Relaxed structures: I4/mmm Ca4Sb2O(001) on Fm-3m NaI(100)

1 cell of Ca4Sb2O(001) on 1 of NaI(100), with [100] along [011]; the film is strained by −3.6% and −3.6% in the plane and +2.0% along its normal. The learned potential PET-MAD placed the film on the substrate, for up to three pairs of terminations. DFT then relaxed up to 6 Å on each side of the interface, with the rest of the substrate held and the rest of the film rigid, and the same atoms of each slab alone.

The interface (12 Ca, 6 I, 6 Na, 3 O and 6 Sb atoms), relaxed in r2SCAN+rVV10:
33
Lattice="4.512 0 0 0 4.512 0 0 0 56" pbc="T T F"
I 0.006 4.511 7.554
Na 2.263 2.256 7.727
Na 0.012 0.005 10.764
I 2.259 2.257 10.829
I 0 0 13.986
Na 2.256 2.256 13.986
Na 0 0 17.177
I 2.256 2.256 17.177
Na 2.255 2.233 20.31
I 4.511 4.489 20.399
I 2.257 2.222 23.47
Na 0.001 4.477 23.734
Ca 2.259 2.218 26.616
Sb 0.003 4.474 26.968
O 2.259 2.218 29.231
Ca 0.003 2.218 29.281
Ca 2.259 4.474 29.281
Sb 0.003 4.475 31.615
Ca 2.259 2.219 32.078
Ca 0.002 4.475 34.806
Sb 2.259 2.22 35.271
Ca 0.003 2.22 37.586
O 0.003 4.476 37.588
Ca 2.259 4.475 37.588
Sb 2.259 2.219 39.904
Ca 0.003 4.475 40.367
Ca 2.258 2.219 43.094
Sb 0.003 4.476 43.56
Ca 0.003 2.218 45.884
Ca 2.258 4.473 45.883
O 2.259 2.218 45.953
Sb 0 4.476 48.223
Ca 2.257 2.219 48.503

The strained slab of I4/mmm Ca4Sb2O(001) alone (12 Ca, 3 O and 6 Sb atoms), relaxed in r2SCAN+rVV10:
21
Lattice="4.512 0 0 0 4.512 0 0 0 35.84" pbc="T T F"
Ca 2.261 2.224 7
Sb 0.004 4.481 7.28
O 2.262 2.223 9.544
Ca 0.007 2.224 9.619
Ca 2.262 4.479 9.619
Sb 0.006 4.479 11.952
Ca 2.262 2.224 12.416
Ca 0.005 4.479 15.143
Sb 2.262 2.224 15.608
Ca 0.006 2.224 17.923
O 0.005 4.48 17.925
Ca 2.261 4.479 17.926
Sb 2.262 2.223 20.241
Ca 0.006 4.479 20.705
Ca 2.261 2.224 23.432
Sb 0.006 4.48 23.897
Ca 0.006 2.222 26.222
Ca 2.261 4.477 26.22
O 2.262 2.222 26.29
Sb 0.003 4.48 28.56
Ca 2.26 2.224 28.84
